Relaxed structures from a DFT study of these cases:
- a Si dangling bond (backed by three Si, a model of the Pb1 centre) with N in place of the Si near the interface of Si4O5N2 on Si(001)
- a Si dangling bond (backed by three Si, a model of the Pb1 centre) near the interface of Si4O5N2 on Si(001)

They can include metastable forms and reference structures, such as a clean host or a free molecule. Learned potentials proposed many of the starting structures, and made any amorphous part.

A periodic cell (H5N23O54Si153), relaxed in r2SCAN:
235
Lattice="11.5491 0 0 0 11.5491 0 -0.5436 -0.5228 28.8671" pbc="T T T"
O 10.974 7.333 0.157
O 0.407 11.296 0.294
O 3.331 11.344 0.32
Si 10.31 11.387 0.487
Si 2.224 3.676 0.647
Si 9.316 3.83 0.564
O 4.733 6.068 0.624
Si 4.964 11.266 0.661
Si 5.198 3.324 0.823
Si 4.179 7.577 0.781
Si 9.526 7.439 1.006
Si 1.868 11.239 1.091
N 2.532 7.546 1.411
Si 9.589 1.772 1.793
O 5.331 8.074 1.827
Si 5.395 5.311 1.993
Si 1.986 5.859 1.978
Si 9.594 9.555 1.96
Si 5.508 1.496 2.131
Si 1.854 1.814 2.195
Si 9.435 5.511 2.221
Si 1.971 9.109 2.195
Si 5.525 9.647 2.3
Si 7.611 1.717 3.245
Si 7.394 5.631 3.338
Si 11.39 1.85 3.383
Si -0.038 5.639 3.351
Si 11.475 9.364 3.401
Si 7.634 9.611 3.358
Si 3.701 1.724 3.61
Si 3.688 5.562 3.585
Si 3.681 9.549 3.736
Si 7.511 3.671 4.678
Si 7.517 7.594 4.69
Si 11.444 11.396 4.693
Si 11.45 3.738 4.777
Si 11.383 7.5 4.812
Si 7.599 11.458 4.776
Si 3.715 3.658 4.927
Si 3.735 7.522 4.914
Si 3.641 11.446 5.024
Si 9.461 3.729 6.082
Si 9.428 7.53 6.119
Si 9.529 11.403 6.111
Si 1.76 3.679 6.229
Si 5.679 3.666 6.195
Si 1.757 7.531 6.195
Si 5.679 7.557 6.197
Si 1.683 11.429 6.239
Si 5.674 11.411 6.185
Si 9.5 1.786 7.479
Si 5.673 5.615 7.544
Si 9.445 5.622 7.514
Si 1.727 9.475 7.532
Si 5.644 9.487 7.547
Si 9.466 9.477 7.486
Si 1.735 1.775 7.598
Si 5.651 1.754 7.562
Si 1.763 5.621 7.575
Si 3.702 1.749 8.897
Si 7.581 1.75 8.887
Si 11.371 1.776 8.931
Si 3.719 5.627 8.906
Si 7.561 5.621 8.931
Si 11.37 5.626 8.915
Si 3.67 9.495 8.862
Si 7.566 9.495 8.897
Si 11.371 9.484 8.892
Si 3.702 3.669 10.247
Si 7.548 3.666 10.245
Si 3.678 7.593 10.243
Si -0.165 -0.16 10.296
Si 3.677 -0.166 10.271
Si 7.553 -0.152 10.298
Si -0.165 3.688 10.278
Si -0.161 7.584 10.261
Si 7.553 7.58 10.261
Si 5.588 -0.156 11.643
Si 9.45 3.639 11.607
Si 1.783 3.652 11.621
Si 5.62 3.676 11.607
Si 1.762 7.557 11.643
Si 9.477 7.604 11.62
Si 5.603 7.657 11.595
Si 1.776 -0.17 11.673
Si 9.472 -0.154 11.677
Si 9.489 5.61 12.833
Si 5.553 5.689 12.831
Si 5.576 1.757 13.007
Si 1.765 5.583 12.951
Si 1.755 1.754 13.052
Si 9.454 1.76 13.052
Si 1.812 9.461 13.069
Si 5.631 9.524 13.095
Si 9.459 9.493 13.069
Si 7.525 5.772 14.037
Si -0.205 5.437 14.243
Si 3.706 5.668 14.296
Si -0.175 1.709 14.439
Si 7.489 1.723 14.378
Si 3.685 1.81 14.43
Si -0.144 9.418 14.396
Si 3.724 9.459 14.514
Si 7.565 9.623 14.51
Si 7.334 3.858 15.284
Si -0.124 7.36 15.528
Si 7.533 7.546 15.588
Si 3.618 3.806 15.743
Si -0.182 -0.237 15.81
Si 3.739 -0.104 15.813
Si -0.26 3.614 15.835
Si 3.74 7.471 15.863
Si 7.622 -0.016 16.057
Si 9.068 3.857 16.752
Si 5.628 4.444 16.799
Si 9.485 7.079 16.78
Si 5.783 6.798 16.949
Si 1.689 6.878 16.925
Si 1.75 0.174 17.024
H 1.739 1.673 17.036
Si 1.708 4.37 17.066
Si 5.578 -0.047 17.316
N 9.276 5.425 17.423
Si 9.678 -0.039 17.478
O 8.301 2.755 17.779
O 1.371 7.838 18.23
O 5.357 10.108 18.221
O 6.043 3.95 18.348
N 5.644 1.341 18.432
N 9.756 7.632 18.421
O 10.237 1.121 18.532
O 6.276 6.974 18.512
O 9.46 10.235 18.464
Si 6.9 2.593 18.608
O 1.982 3.71 18.555
Si 9.68 6.006 18.96
Si 1.836 -0.054 19.362
Si 9.37 8.937 19.426
O 11.111 5.438 19.47
N 3.552 -0.105 19.621
O 3.405 8.666 19.575
Si 4.419 9.938 19.564
Si 1.795 8.372 19.69
Si 4.533 1.319 19.797
Si 7.12 7.064 19.897
Si 10.857 1.327 20.039
N 1.036 1.489 19.955
Si 1.917 3.039 20.036
N 7.785 8.664 20.027
O 7.406 2.305 20.11
N 8.468 5.93 20.145
N 1.171 9.989 20.05
N 3.477 2.523 20.58
O 1.336 7.102 20.684
O 7.555 -0.312 20.83
Si 0.425 5.7 20.825
O 10.357 9.025 20.765
O 5.4 9.703 20.828
O 10.585 -0.006 20.903
O 10.138 2.503 20.906
H 6.124 6.841 20.947
O 1.317 4.299 20.977
Si 7.004 9.736 21.092
Si 7.043 1.178 21.242
Si -0.119 10.196 21.176
N 5.363 1.154 21.346
Si 8.993 5.652 21.754
N 10.734 5.868 22.045
H 2.894 0.517 22.09
Si 3.877 1.602 22.081
O 8.611 4.159 22.241
Si 9.242 2.675 22.274
O 7.986 1.654 22.465
O 8.071 6.687 22.601
O 7.3 9.26 22.627
O 0.523 10.386 22.661
O 5.615 7.451 23.436
Si 7.207 7.818 23.366
O 10.154 2.451 23.579
O 3.962 2.026 23.655
H 1.435 5.014 23.696
Si 10.944 6.186 23.731
O 10.723 7.778 24.023
Si 0.978 10.897 24.158
N 0.862 5.539 24.344
O 2.481 -0.053 24.363
H 7.055 4.383 24.392
O 3.199 8.052 24.375
O 9.65 5.551 24.501
O 0.013 0.545 24.638
Si 4.675 7.485 24.756
Si 3.559 1.033 24.924
Si 10.454 1.667 24.956
N 7.797 7.749 24.977
N 0.838 9.476 25.099
N 7.109 4.952 25.225
Si 10.857 8.768 25.306
O 4.59 5.986 25.405
Si 8.377 6.091 25.356
O 9.746 9.93 25.401
O 4.869 0.243 25.462
O 9.163 0.925 25.608
Si 2.162 8.525 25.558
O 10.987 2.774 25.995
Si 1.359 5.597 26.002
N 5.315 8.528 25.97
O 3.003 1.973 26.117
Si 7.002 8.8 26.116
N 7.227 10.52 26.054
Si 5.729 5.136 26.221
Si 8.859 11.008 26.237
O 1.818 7.124 26.32
O 2.482 4.501 26.412
O 2.926 9.504 26.579
Si 5.889 -0.119 26.689
O 10.847 7.918 26.676
N 5.101 3.649 26.799
Si 3.397 3.293 27.008
N -0.004 5.278 27
N 8.855 6.153 26.983
O 6.452 1.258 27.34
Si -0.396 3.638 27.342
Si 4.325 9.09 27.254
Si 10.455 6.53 27.423
O 6.256 6.014 27.509
O 7.429 8.361 27.626
O 9.226 10.988 27.823
Si 6.079 2.733 27.939
N 5.086 10.489 27.925
Si 7.617 6.773 28.004
O 0.739 2.901 28.209
O 9.892 3.611 28.315
O 3.889 7.972 28.348
O 7.446 3.411 28.472
N 3.199 2.972 28.715

A periodic cell (H5N23O54Si153, charge +1, net moment 1 μB), relaxed in r2SCAN:
235
Lattice="11.5491 0 0 0 11.5491 0 -0.5436 -0.5228 28.8671" pbc="T T T"
O 10.978 7.333 0.16
O 0.408 11.295 0.312
O 3.333 11.346 0.342
Si 10.31 11.389 0.486
Si 2.225 3.675 0.645
Si 9.317 3.832 0.56
O 4.735 6.069 0.633
Si 4.969 11.272 0.66
Si 5.198 3.322 0.817
Si 4.185 7.58 0.784
Si 9.528 7.438 1.002
Si 1.868 11.244 1.102
N 2.537 7.547 1.422
Si 9.588 1.775 1.799
O 5.338 8.078 1.832
Si 5.399 5.31 1.997
Si 1.989 5.863 1.986
Si 9.591 9.553 1.963
Si 5.511 1.501 2.142
Si 1.851 1.821 2.205
Si 9.439 5.514 2.223
Si 1.97 9.103 2.204
Si 5.53 9.646 2.312
Si 7.613 1.718 3.25
Si 7.4 5.628 3.341
Si 11.387 1.852 3.388
Si -0.035 5.636 3.353
Si 11.471 9.366 3.403
Si 7.639 9.613 3.366
Si 3.701 1.725 3.614
Si 3.694 5.558 3.59
Si 3.682 9.551 3.743
Si 7.51 3.673 4.685
Si 7.516 7.593 4.693
Si 11.443 11.395 4.699
Si 11.447 3.741 4.784
Si 11.381 7.499 4.816
Si 7.6 11.459 4.784
Si 3.712 3.658 4.936
Si 3.73 7.519 4.92
Si 3.642 11.445 5.033
Si 9.46 3.73 6.087
Si 9.426 7.532 6.121
Si 9.527 11.406 6.117
Si 1.758 3.68 6.233
Si 5.679 3.667 6.198
Si 1.754 7.534 6.199
Si 5.679 7.56 6.198
Si 1.681 11.432 6.244
Si 5.675 11.414 6.191
Si 9.497 1.79 7.483
Si 5.662 5.617 7.544
Si 9.441 5.624 7.515
Si 1.726 9.477 7.536
Si 5.639 9.489 7.549
Si 9.463 9.479 7.488
Si 1.733 1.778 7.603
Si 5.647 1.758 7.567
Si 1.757 5.622 7.577
Si 3.699 1.751 8.901
Si 7.579 1.751 8.889
Si 11.368 1.777 8.932
Si 3.714 5.631 8.908
Si 7.557 5.626 8.929
Si 11.365 5.631 8.916
Si 3.668 9.497 8.866
Si 7.563 9.496 8.898
Si 11.367 9.486 8.893
Si 3.694 3.673 10.246
Si 7.54 3.67 10.243
Si 3.672 7.594 10.244
Si -0.168 -0.158 10.296
Si 3.673 -0.163 10.274
Si 7.548 -0.15 10.297
Si -0.17 3.691 10.276
Si -0.165 7.586 10.26
Si 7.545 7.581 10.26
Si 5.585 -0.155 11.646
Si 9.445 3.641 11.604
Si 1.777 3.655 11.622
Si 5.615 3.68 11.607
Si 1.756 7.561 11.645
Si 9.471 7.608 11.619
Si 5.598 7.659 11.597
Si 1.77 -0.168 11.675
Si 9.468 -0.154 11.674
Si 9.483 5.613 12.829
Si 5.543 5.691 12.831
Si 1.758 5.587 12.948
Si 5.571 1.762 13.005
Si 9.448 1.76 13.047
Si 1.75 1.756 13.05
Si 1.807 9.464 13.07
Si 5.625 9.526 13.096
Si 9.453 9.495 13.066
Si 7.519 5.774 14.038
Si -0.211 5.438 14.243
Si 3.698 5.67 14.299
Si -0.181 1.709 14.439
Si 7.486 1.724 14.379
Si 3.679 1.811 14.431
Si -0.15 9.42 14.398
Si 3.719 9.461 14.517
Si 7.56 9.625 14.511
Si 7.327 3.859 15.281
Si -0.129 7.361 15.528
Si 7.528 7.547 15.586
Si 3.613 3.807 15.742
Si -0.186 -0.236 15.809
Si 3.734 -0.103 15.814
Si -0.263 3.615 15.831
Si 3.735 7.474 15.864
Si 7.617 -0.015 16.056
Si 9.062 3.857 16.754
Si 5.625 4.445 16.802
Si 9.481 7.078 16.784
Si 1.683 6.88 16.93
Si 1.746 0.175 17.028
H 1.729 1.674 17.026
Si 5.779 6.8 16.953
Si 1.705 4.37 17.07
Si 5.573 -0.045 17.321
N 9.273 5.424 17.422
Si 9.677 -0.038 17.484
O 8.295 2.752 17.772
O 1.366 7.842 18.228
O 5.354 10.108 18.218
O 6.042 3.951 18.345
N 5.641 1.343 18.431
N 9.75 7.632 18.42
O 10.235 1.123 18.533
O 6.277 6.973 18.511
O 9.456 10.233 18.46
Si 6.897 2.592 18.61
O 1.979 3.707 18.553
Si 9.676 6.006 18.964
Si 1.834 -0.053 19.369
Si 9.367 8.937 19.429
O 11.109 5.439 19.467
N 3.55 -0.105 19.619
O 3.403 8.665 19.57
Si 4.417 9.937 19.564
Si 1.793 8.373 19.692
Si 4.531 1.32 19.8
Si 7.117 7.064 19.901
Si 10.855 1.328 20.043
N 1.034 1.488 19.955
Si 1.915 3.039 20.039
N 7.782 8.664 20.028
O 7.407 2.304 20.108
N 8.465 5.929 20.146
N 1.169 9.99 20.051
N 3.475 2.523 20.581
O 1.334 7.102 20.681
O 7.553 -0.312 20.829
Si 0.423 5.7 20.824
O 10.356 9.023 20.763
O 5.398 9.702 20.828
O 10.582 -0.007 20.901
O 10.137 2.505 20.907
H 6.118 6.84 20.948
O 1.314 4.3 20.974
Si 7.002 9.737 21.094
Si 7.044 1.178 21.244
Si -0.121 10.196 21.177
N 5.363 1.156 21.346
Si 8.992 5.652 21.756
N 10.733 5.868 22.045
H 2.895 0.518 22.093
Si 3.877 1.604 22.084
O 8.61 4.159 22.244
Si 9.241 2.676 22.276
O 7.986 1.653 22.465
O 8.071 6.688 22.603
O 7.299 9.261 22.629
O 0.521 10.386 22.662
O 5.616 7.452 23.44
Si 7.207 7.819 23.367
O 10.154 2.453 23.581
O 3.964 2.026 23.659
H 1.444 5.027 23.695
Si 10.945 6.186 23.731
O 10.722 7.778 24.026
Si 0.978 10.896 24.157
N 0.863 5.54 24.346
O 2.482 -0.056 24.365
H 7.056 4.378 24.398
O 3.199 8.056 24.38
O 9.653 5.55 24.505
O 0.014 0.544 24.64
Si 4.675 7.487 24.758
Si 3.559 1.031 24.924
Si 10.456 1.667 24.956
N 7.796 7.747 24.98
N 0.838 9.477 25.101
N 7.112 4.95 25.231
Si 10.858 8.768 25.306
O 4.59 5.988 25.41
Si 8.379 6.09 25.356
O 9.746 9.929 25.404
O 4.869 0.242 25.468
O 9.165 0.927 25.613
Si 2.161 8.527 25.562
O 10.991 2.772 25.997
Si 1.36 5.599 26.002
N 5.316 8.53 25.974
O 3.005 1.969 26.122
Si 7.004 8.8 26.118
N 7.23 10.52 26.06
Si 5.731 5.138 26.222
Si 8.862 11.01 26.236
O 1.82 7.124 26.325
O 2.481 4.501 26.418
O 2.923 9.505 26.588
Si 5.892 -0.118 26.689
O 10.848 7.921 26.68
N 5.101 3.65 26.802
Si 3.398 3.292 27.002
N -0.002 5.279 27.003
N 8.857 6.153 26.985
O 6.456 1.257 27.345
Si -0.396 3.64 27.339
Si 4.326 9.091 27.254
Si 10.457 6.532 27.423
O 6.255 6.013 27.515
O 7.428 8.362 27.631
O 9.231 10.99 27.826
Si 6.081 2.733 27.933
N 5.085 10.492 27.93
Si 7.617 6.773 28.001
O 0.733 2.903 28.218
O 9.89 3.61 28.313
O 3.891 7.98 28.359
O 7.441 3.413 28.484
N 3.198 2.972 28.717

A periodic cell (H5N23O54Si153), relaxed in r2SCAN:
235
Lattice="11.5491 0 0 0 11.5491 0 -0.5436 -0.5228 28.8671" pbc="T T T"
Si 5.56 7.42 0.041
O 10.991 7.353 0.177
O 3.359 11.241 0.34
O 0.422 11.291 0.263
Si 10.34 11.415 0.503
Si 9.313 3.871 0.56
Si 4.993 11.266 0.642
Si 2.153 3.699 0.702
O 4.881 6.189 0.746
Si 5.145 3.335 0.868
Si 9.603 7.514 1.092
O 6.403 8.215 1.149
Si 1.87 11.143 1.103
N 1.996 7.433 1.537
Si 9.598 1.796 1.794
Si 1.818 5.845 2.018
Si 9.653 9.617 2.038
Si 5.494 1.481 2.129
Si 5.363 5.283 2.107
Si 5.776 9.523 2.063
Si 1.855 1.753 2.178
Si 9.407 5.529 2.228
Si 1.892 8.978 2.172
Si 7.61 1.703 3.24
Si 11.401 1.812 3.397
Si 11.438 5.537 3.423
Si 7.384 5.607 3.379
Si 7.689 9.614 3.409
Si 3.821 9.295 3.466
Si -0.044 9.4 3.482
Si 3.689 1.633 3.609
Si 3.582 5.481 3.573
Si 7.506 3.635 4.702
Si 7.532 7.575 4.717
Si 11.436 11.388 4.746
Si 11.405 3.663 4.831
Si 11.371 7.466 4.809
Si 7.614 11.46 4.803
Si 3.707 3.577 4.919
Si 3.737 7.433 4.879
Si 3.727 11.226 4.85
Si 9.437 3.664 6.13
Si 9.441 7.494 6.141
Si 1.758 3.619 6.228
Si 5.661 3.618 6.198
Si 1.759 7.487 6.172
Si 5.668 7.508 6.189
Si 1.776 11.335 6.156
Si 5.666 11.355 6.16
Si 9.532 11.39 6.151
Si 9.482 1.743 7.529
Si 5.672 5.572 7.542
Si 9.444 5.582 7.527
Si 1.736 9.425 7.512
Si 5.643 9.441 7.538
Si 9.463 9.444 7.498
Si 1.78 1.685 7.551
Si 5.641 1.697 7.55
Si 1.773 5.576 7.558
Si -0.142 1.712 8.904
Si 3.707 1.707 8.897
Si 7.558 1.698 8.903
Si -0.167 5.584 8.906
Si 3.72 5.589 8.902
Si 7.557 5.58 8.935
Si -0.167 9.447 8.882
Si 3.67 9.455 8.854
Si 7.559 9.453 8.899
Si 3.705 3.632 10.242
Si 7.539 3.624 10.246
Si 3.68 7.557 10.238
Si -0.142 3.635 10.253
Si -0.154 7.546 10.25
Si 7.549 7.539 10.263
Si -0.158 11.347 10.293
Si 3.678 11.342 10.268
Si 7.543 11.35 10.308
Si 5.581 -0.194 11.65
Si 1.789 3.619 11.616
Si 5.618 3.644 11.61
Si 9.462 3.594 11.582
Si 1.764 7.526 11.638
Si 5.6 7.623 11.596
Si 9.481 7.569 11.61
Si 1.778 -0.204 11.671
Si 9.474 -0.191 11.668
Si 9.496 5.569 12.813
Si 5.551 5.657 12.832
Si 1.766 5.551 12.945
Si 1.756 1.723 13.047
Si 5.574 1.725 13.006
Si 9.456 1.726 13.041
Si 1.813 9.43 13.066
Si 5.628 9.49 13.098
Si 9.461 9.459 13.061
Si 7.533 5.738 14.023
Si -0.206 5.409 14.234
Si 3.703 5.642 14.295
Si -0.176 1.684 14.431
Si 7.491 1.698 14.371
Si 3.683 1.786 14.427
Si -0.143 9.392 14.391
Si 3.722 9.434 14.515
Si 7.566 9.595 14.504
Si 7.336 3.832 15.281
Si -0.125 7.335 15.52
Si 7.537 7.516 15.574
Si 3.613 3.781 15.742
Si -0.183 -0.261 15.802
Si 3.739 -0.125 15.81
Si -0.263 3.59 15.828
Si 3.735 7.448 15.859
Si 7.621 -0.039 16.052
Si 9.067 3.838 16.751
Si 5.625 4.424 16.79
Si 9.486 7.06 16.773
Si 5.78 6.777 16.933
Si 1.686 6.855 16.92
Si 1.748 0.162 17.015
H 1.736 1.661 17.027
Si 1.7 4.353 17.057
Si 5.576 -0.059 17.312
N 9.277 5.407 17.424
Si 9.678 -0.054 17.468
O 8.3 2.741 17.786
O 1.365 7.811 18.23
O 5.346 10.097 18.219
O 6.037 3.939 18.344
N 5.645 1.326 18.438
N 9.753 7.621 18.417
O 10.236 1.109 18.523
O 6.271 6.967 18.498
O 9.467 10.226 18.464
Si 6.895 2.584 18.608
O 1.962 3.711 18.557
Si 9.674 5.996 18.957
Si 1.829 -0.059 19.351
Si 9.371 8.928 19.421
O 11.096 5.429 19.489
N 3.542 -0.11 19.626
O 3.393 8.658 19.576
Si 4.405 9.931 19.557
Si 1.783 8.361 19.685
Si 4.526 1.312 19.795
Si 7.112 7.064 19.881
Si 10.85 1.319 20.029
N 1.028 1.482 19.953
Si 1.903 3.036 20.032
N 7.781 8.664 20.017
N 1.16 9.982 20.036
O 7.394 2.313 20.117
N 8.456 5.93 20.138
N 3.468 2.524 20.568
O 1.322 7.099 20.692
O 7.54 -0.307 20.819
Si 0.415 5.696 20.838
O 10.352 9.02 20.768
O 5.388 9.698 20.821
O 10.576 -0.009 20.901
O 10.13 2.498 20.893
H 6.117 6.848 20.934
O 1.302 4.29 20.987
Si 6.993 9.741 21.068
Si 7.032 1.182 21.243
Si -0.121 10.196 21.166
N 5.352 1.161 21.354
Si 8.978 5.648 21.742
H 2.89 0.536 22.104
Si 3.864 1.629 22.074
N 10.714 5.87 22.059
O 8.595 4.157 22.228
Si 9.233 2.678 22.257
O 7.987 1.647 22.465
O 8.066 6.687 22.598
O 7.276 9.266 22.61
O 0.544 10.403 22.645
Si 7.191 7.82 23.327
O 5.604 7.419 23.409
O 3.924 2.095 23.64
O 10.149 2.493 23.567
H 1.271 4.85 23.75
Si 10.913 6.198 23.741
O 10.714 7.788 24.061
Si 0.989 10.932 24.137
N 0.834 5.548 24.339
O 2.487 -0.008 24.382
O 3.189 8.115 24.352
O 9.605 5.576 24.526
O 0.025 0.586 24.595
Si 4.678 7.594 24.718
Si 3.559 1.101 24.916
Si 10.494 1.723 24.94
H 7.226 4.176 24.928
N 7.782 7.804 24.946
N 0.832 9.52 25.087
Si 10.86 8.807 25.321
O 4.897 0.333 25.415
N 7.066 5.078 25.358
Si 8.372 6.191 25.38
O 9.748 9.972 25.412
O 4.587 6.167 25.541
Si 2.146 8.561 25.544
O 9.223 0.998 25.645
N 5.348 8.719 25.825
O -0.489 2.84 25.949
Si 1.33 5.628 25.996
Si 7.029 8.935 26.031
N 7.262 10.646 26.014
O 3.043 2.029 26.14
Si 8.899 -0.468 26.256
Si 5.668 5.232 26.289
O 1.786 7.157 26.275
O 2.466 4.544 26.401
Si 5.915 -0.003 26.65
O 2.908 9.537 26.573
O 10.852 7.971 26.701
N 5.066 3.779 26.891
N -0.024 5.31 27.006
N 8.845 6.266 27.007
Si 3.354 3.35 27.06
Si 4.369 9.225 27.137
O 6.455 1.385 27.297
Si -0.404 3.66 27.337
Si 10.48 6.581 27.455
O 7.421 8.494 27.558
O 6.154 6.238 27.75
O 9.224 11.015 27.842
N 5.093 10.597 27.865
Si 6.048 2.802 28.005
Si 7.753 6.991 28.082
O 4.11 7.939 28.123
O 0.705 2.915 28.221
O 9.818 3.598 28.218
O 7.392 3.523 28.53
N 3.154 3.051 28.755

A periodic cell (H5N23O54Si153, charge +1, net moment 1 μB), relaxed in r2SCAN:
235
Lattice="11.5491 0 0 0 11.5491 0 -0.5436 -0.5228 28.8671" pbc="T T T"
Si 5.576 7.418 0.028
O 11.026 7.349 0.182
O 0.435 11.258 0.291
O 3.365 11.234 0.352
Si 9.32 3.867 0.544
Si 10.344 11.406 0.503
Si 5.008 11.267 0.631
Si 2.171 3.675 0.691
O 4.883 6.194 0.737
Si 5.153 3.33 0.854
Si 9.621 7.51 1.079
O 6.416 8.205 1.147
Si 1.887 11.168 1.107
N 2.05 7.431 1.612
Si 9.601 1.793 1.783
Si 1.796 5.813 2.048
Si 5.793 9.517 2.047
Si 9.646 9.612 2.03
Si 5.5 1.48 2.125
Si 5.377 5.284 2.086
Si 1.851 1.761 2.194
Si 9.411 5.526 2.213
Si 1.856 8.998 2.217
Si 7.613 1.702 3.235
Si 11.387 1.812 3.397
Si 11.415 5.541 3.448
Si 7.392 5.604 3.375
Si 7.691 9.609 3.413
Si 3.857 9.285 3.472
Si 11.469 9.398 3.509
Si 3.696 1.638 3.604
Si 3.618 5.501 3.582
Si 7.503 3.633 4.696
Si 7.529 7.571 4.713
Si 11.395 3.657 4.84
Si 11.355 7.464 4.831
Si 3.707 11.231 4.845
Si 11.425 11.395 4.756
Si 7.609 11.46 4.799
Si 3.685 3.581 4.917
Si 3.72 7.439 4.895
Si 9.424 3.663 6.136
Si 1.746 3.62 6.237
Si 5.654 3.628 6.187
Si 1.745 7.488 6.189
Si 5.673 7.514 6.192
Si 9.424 7.493 6.157
Si 1.764 11.334 6.162
Si 5.659 11.349 6.15
Si 9.52 11.39 6.157
Si 5.62 1.7 7.537
Si 9.472 1.743 7.533
Si 5.658 5.572 7.54
Si 9.432 5.578 7.534
Si 1.727 9.429 7.522
Si 5.632 9.445 7.539
Si 9.452 9.447 7.505
Si 1.772 1.685 7.556
Si 1.762 5.574 7.567
Si -0.153 1.712 8.907
Si 3.698 1.708 8.899
Si 7.541 1.699 8.896
Si 3.711 5.589 8.908
Si 7.545 5.582 8.938
Si 11.371 5.585 8.913
Si 11.371 9.448 8.889
Si 3.663 9.456 8.86
Si 7.549 9.455 8.903
Si 3.696 3.632 10.245
Si 7.523 3.623 10.244
Si 3.672 7.557 10.242
Si -0.152 3.634 10.257
Si -0.163 7.546 10.255
Si 7.537 7.541 10.265
Si -0.167 11.348 10.297
Si 3.671 11.343 10.272
Si 7.529 11.354 10.308
Si 1.78 3.618 11.619
Si 5.608 3.644 11.614
Si 9.45 3.592 11.58
Si 1.756 7.526 11.642
Si 5.592 7.624 11.6
Si 9.471 7.57 11.612
Si 1.77 -0.203 11.674
Si 5.572 -0.193 11.654
Si 9.463 -0.189 11.668
Si 9.485 5.569 12.812
Si 5.543 5.657 12.834
Si 1.758 5.552 12.947
Si 1.75 1.723 13.05
Si 5.566 1.726 13.01
Si 9.446 1.727 13.042
Si 1.806 9.431 13.068
Si 5.62 9.491 13.102
Si 9.451 9.461 13.061
Si 7.524 5.74 14.025
Si -0.215 5.408 14.233
Si 3.696 5.642 14.296
Si -0.184 1.683 14.431
Si 7.484 1.699 14.374
Si 3.676 1.786 14.429
Si -0.152 9.392 14.39
Si 3.715 9.434 14.517
Si 7.559 9.597 14.507
Si 7.329 3.833 15.281
Si -0.132 7.334 15.518
Si 7.53 7.516 15.576
Si 3.608 3.782 15.743
Si -0.188 -0.261 15.802
Si 3.735 -0.124 15.811
Si -0.27 3.59 15.827
Si 3.73 7.448 15.86
Si 7.618 -0.038 16.053
Si 9.062 3.838 16.751
Si 5.62 4.424 16.793
Si 9.481 7.06 16.773
Si 5.775 6.777 16.937
Si 1.679 6.856 16.919
Si 1.744 0.163 17.015
H 1.729 1.662 17.021
Si 1.695 4.353 17.056
Si 5.574 -0.059 17.313
N 9.274 5.407 17.422
Si 9.675 -0.054 17.47
O 8.297 2.739 17.782
O 1.361 7.814 18.226
O 5.346 10.097 18.217
O 6.036 3.938 18.343
N 5.644 1.326 18.436
N 9.75 7.62 18.415
O 10.235 1.109 18.522
O 6.268 6.966 18.501
O 9.463 10.226 18.463
Si 6.894 2.584 18.608
O 1.958 3.71 18.553
Si 9.673 5.995 18.955
Si 1.829 -0.058 19.351
Si 9.37 8.928 19.42
O 11.097 5.428 19.484
N 3.542 -0.111 19.624
O 3.393 8.657 19.571
Si 4.405 9.93 19.555
Si 1.783 8.362 19.681
Si 4.526 1.312 19.793
Si 7.111 7.063 19.882
Si 10.85 1.319 20.028
N 1.028 1.482 19.951
Si 1.903 3.036 20.029
N 7.78 8.662 20.017
N 1.16 9.982 20.033
O 7.395 2.314 20.116
N 8.457 5.929 20.138
N 3.469 2.526 20.564
O 1.323 7.099 20.688
O 7.54 -0.306 20.819
Si 0.419 5.695 20.831
O 10.352 9.019 20.767
O 5.388 9.697 20.82
O 10.577 -0.009 20.902
O 10.13 2.499 20.893
H 6.121 6.845 20.94
O 1.304 4.291 20.984
Si 6.992 9.742 21.066
Si 7.033 1.183 21.242
Si -0.121 10.195 21.162
N 5.352 1.161 21.353
Si 8.983 5.644 21.739
H 2.885 0.544 22.105
Si 3.865 1.633 22.069
N 10.719 5.869 22.055
O 8.599 4.157 22.235
Si 9.234 2.676 22.256
O 7.987 1.647 22.465
O 8.078 6.682 22.607
O 7.278 9.266 22.609
O 0.546 10.399 22.643
Si 7.203 7.82 23.324
O 5.618 7.41 23.412
O 3.93 2.096 23.639
O 10.152 2.49 23.568
H 1.3 4.872 23.733
Si 10.922 6.196 23.733
O 10.722 7.785 24.062
Si 0.998 10.929 24.128
N 0.846 5.548 24.333
O 2.498 -0.016 24.381
O 3.199 8.113 24.353
O 9.623 5.572 24.532
O 0.037 0.583 24.595
Si 4.688 7.591 24.714
H 7.192 4.224 24.828
Si 3.567 1.097 24.906
Si 10.506 1.721 24.935
N 7.797 7.806 24.946
N 0.843 9.518 25.085
Si 10.871 8.807 25.316
O 4.907 0.333 25.414
N 7.087 5.074 25.366
Si 8.389 6.193 25.374
O 9.758 9.97 25.411
O 4.594 6.165 25.544
Si 2.155 8.56 25.541
O 9.24 1.001 25.656
N 5.36 8.719 25.822
O -0.465 2.835 25.946
Si 1.34 5.629 25.985
Si 7.042 8.936 26.027
N 7.276 10.647 26.019
O 3.053 2.021 26.139
Si 8.915 -0.468 26.253
Si 5.681 5.23 26.279
O 1.799 7.156 26.278
O 2.472 4.542 26.401
Si 5.927 -0.001 26.642
O 2.915 9.534 26.576
O 10.865 7.978 26.705
N 5.074 3.78 26.887
Si 3.364 3.348 27.042
N -0.011 5.312 27.004
N 8.86 6.271 27.007
Si 4.38 9.224 27.128
O 6.467 1.383 27.299
Si -0.403 3.665 27.324
Si 10.495 6.585 27.449
O 7.425 8.497 27.56
O 6.17 6.234 27.749
O 9.249 11.006 27.841
N 5.098 10.6 27.861
Si 6.056 2.802 27.992
Si 7.767 6.995 28.074
O 4.124 7.945 28.126
O 0.687 2.925 28.244
O 9.81 3.602 28.195
O 7.388 3.528 28.541
N 3.159 3.046 28.746
